Crystal record: Ti5Ru3 (Im-3m)

This crystal was derived from Ti5Rh3 (Im-3m; itself a constructed crystal) by replacing Rh by Ru.

Method
r2SCAN: meta-GGA DFT (our DFT code), gave the structure
HSE06: hybrid DFT (our DFT code), relaxed for itself
PBEsol: plane-wave DFT (our DFT code), relaxed for itself
LDA+SOC: plane-wave DFT (VASP), at the r2SCAN geometry

Computing times, on virtual CPUs of a shared AMD EPYC server
Method | k-points | One run
r2SCAN (our DFT code) | 9×9×9 | 47 s on 1 CPU
PBEsol (our DFT code) | 9×9×9 | 36 s on 1 CPU
LDA+SOC (VASP) | 9×9×9 | not given
mBEEF (VASP) | 9×9×9 | not given
r2SCAN (our DFT code, second run) | 9×9×9 | 33 s on 1 CPU
HSE06 (our DFT code) | 7×7×7 | 34 s on 12 CPUs
HSE12s (our DFT code) | 7×7×7 | 67 s on 12 CPUs
One run is the wall time to compute the 8-atom cell from scratch, at fixed geometry with those k-points, plus any analysis of its bands, orbitals and charges, which differs between methods.

r2SCAN tends to overstate a metal's moments. HSE06 tends to make a metal's bands too wide and its moments too large, so a GGA is often nearer to measurement. The density of states is a broadened average over interpolated bands, and can be 20% or more from the value at the Fermi level itself. The spins were started parallel, and another order may lie lower.

Structure
The crystal is cubic (Im-3m). Its primitive cell in POSCAR format:
Ti5Ru3
1.0
-3.1061 3.1061 3.1061
3.1061 -3.1061 3.1061
3.1061 3.1061 -3.1061
Ti Ru
5 3
Direct
0 0 0
0.5 0.5 0.5
0.5 0 0
0 0 0.5
0 0.5 0
0 0.5 0.5
0.5 0 0.5
0.5 0.5 0

Properties
Property | Method and value
Formation energy (eV/atom) | r2SCAN gives −0.598, HSE06 gives −0.722, PBEsol gives −0.535
Spin moment per atom (μB) | r2SCAN gives 0.35, HSE06 gives 0.39, PBEsol gives 0.05, LDA+SOC gives 0.00
Volume per atom (Å³) | r2SCAN gives 14.98, HSE06 gives 14.85, PBEsol gives 14.51
Bulk modulus (GPa) | r2SCAN gives 190, HSE06 gives 203, PBEsol gives 197
Density of states at E_F (states/eV per atom) | r2SCAN gives 0.55, HSE06 gives 0.38, PBEsol gives 1.10, LDA+SOC gives 1.14
Shear modulus (GPa) | r2SCAN gives 88, HSE06 gives 102, PBEsol gives 70

It has no band gap in r2SCAN, and the states at the Fermi level are mainly Ti d. It has none in HSE06 or HSE12s either.

Stability
At 0 K, PBEsol finds no imaginary vibration at the zone centre.